Relaxed structures: bilayer MgPTe3

The layers stand free in vacuum.

One layer alone (2 Mg, 2 P and 6 Te atoms), relaxed in r2SCAN+rVV10:
10
Lattice="6.9646 0 0 -3.4823 6.0315 0 0 0 25.92" pbc="T T F"
Te 1.137 1.98 14.696
Te -2.336 4.057 14.696
Te 1.2 6.026 14.696
P 0 4.021 15.41
Mg 3.482 2.01 16.5
Mg 0 0 16.577
P 0 4.021 17.662
Te 2.345 0.029 18.378
Te 5.767 2.016 18.378
Te 2.335 3.986 18.378
